Relaxed crystal structures

Cr3Ir7 (C2/m), relaxed in r2SCAN:
{"group": "C2/m", "cell": {"a": 13.75, "b": 3.814, "c": 5.376, "beta": 101.77}, "sites": [["Cr", "2a", 0, 0, 0], ["Cr", "4i", 0.196, 0, 0.6021], ["Ir", "2c", 0, 0, 0.5], ["Ir", "4i", 0.2015, 0, 0.1051], ["Ir", "4i", 0.3986, 0, 0.6985], ["Ir", "4i", 0.4002, 0, 0.1991]]}

Cr3Ir7 (C2/m), no spin, relaxed in r2SCAN:
{"group": "C2/m", "cell": {"a": 13.608, "b": 3.772, "c": 5.334, "beta": 101.53}, "sites": [["Cr", "2a", 0, 0, 0], ["Cr", "4i", 0.2035, 0, 0.5934], ["Ir", "2c", 0, 0, 0.5], ["Ir", "4i", 0.2022, 0, 0.1129], ["Ir", "4i", 0.3979, 0, 0.6972], ["Ir", "4i", 0.401, 0, 0.1971]]}

TiIr4 (C2/m), no spin, relaxed in r2SCAN:
{"group": "C2/m", "cell": {"a": 13.922, "b": 3.878, "c": 5.45, "beta": 102.07}, "sites": [["Ir", "2a", 0, 0, 0], ["Ti", "4i", 0.1942, 0, 0.6114], ["Ir", "2c", 0, 0, 0.5], ["Ir", "4i", 0.2, 0, 0.1069], ["Ir", "4i", 0.3984, 0, 0.7006], ["Ir", "4i", 0.3993, 0, 0.1995]]}
